Relaxed structures: Pm-3m PrMg(100) on Fm-3m CaS(100)

1 cell of PrMg(100) on 1 of CaS(100), with [001] along [011]; the film is strained by +2.8% and +2.8% in the plane and −5.5% along its normal. The learned potential PET-MAD placed the film on the substrate, for up to three pairs of terminations. DFT then relaxed up to 6 Å on each side of the interface, with the rest of the substrate held and the rest of the film rigid, and the same atoms of each slab alone.

The interface (7 Ca, 3 Mg, 3 Pr and 7 S atoms), relaxed in r2SCAN+rVV10:
20
Lattice="4.0193 0 0 0 4.0193 0 0 0 43.2" pbc="T T F"
S 2.013 2.008 6.862
Ca 0.003 4.017 6.943
Ca 2.012 2.009 9.701
S 0.001 4.019 9.736
Ca 0 0 12.559
S 2.01 2.01 12.559
S 0 0 15.401
Ca 2.01 2.01 15.401
Ca 0 0 18.243
S 2.01 2.01 18.243
S 0.001 0.001 21.082
Ca 2.011 2.01 21.073
Ca 0.002 0.001 23.903
S 2.012 2.01 23.907
Pr 2.015 2.011 26.793
Mg 0.005 0.002 28.627
Pr 2.014 2.012 30.547
Mg 0.005 0.002 32.471
Pr 2.013 2.011 34.406
Mg 0.005 4.017 36.337

The strained slab of Pm-3m PrMg(100) alone (3 Mg and 3 Pr atoms), relaxed in r2SCAN+rVV10:
6
Lattice="4.0193 0 0 0 4.0193 0 0 0 23.04" pbc="T T F"
Pr 2.03 2.017 6.751
Mg 0.021 0.007 8.59
Pr 2.031 2.017 10.472
Mg 0.022 0.008 12.374
Pr 2.03 2.017 14.309
Mg 0.022 0.003 16.24

The interface (7 Ca, 3 Mg, 3 Pr and 7 S atoms), relaxed in r2SCAN+rVV10:
20
Lattice="4.0193 0 0 0 4.0193 0 0 0 43.2" pbc="T T F"
S 2.013 2.008 7.073
Ca 0.003 4.017 7.154
Ca 2.012 2.009 9.913
S 0.001 4.019 9.948
Ca 0 0 12.771
S 2.01 2.01 12.771
S 0 0 15.613
Ca 2.01 2.01 15.613
Ca 0 0 18.455
S 2.01 2.01 18.455
S 4.018 0 21.306
Ca 2.009 2.01 21.277
S 2.008 2.01 24.079
Ca 4.018 0 24.173
Mg 2.008 2.01 26.621
Pr 4.018 0 28.71
Mg 2.007 2.01 30.589
Pr 4.016 0.001 32.478
Mg 2.009 2.009 34.361
Pr 4.016 4.016 36.141

The strained slab of Pm-3m PrMg(100) alone (3 Mg and 3 Pr atoms), relaxed in r2SCAN+rVV10:
6
Lattice="4.0193 0 0 0 4.0193 0 0 0 23.04" pbc="T T F"
Mg 1.996 2.001 6.807
Pr 4.003 4.014 8.736
Mg 2 2.006 10.659
Pr 4.006 0.002 12.57
Mg 1.998 2.01 14.453
Pr 4.005 4.017 16.233
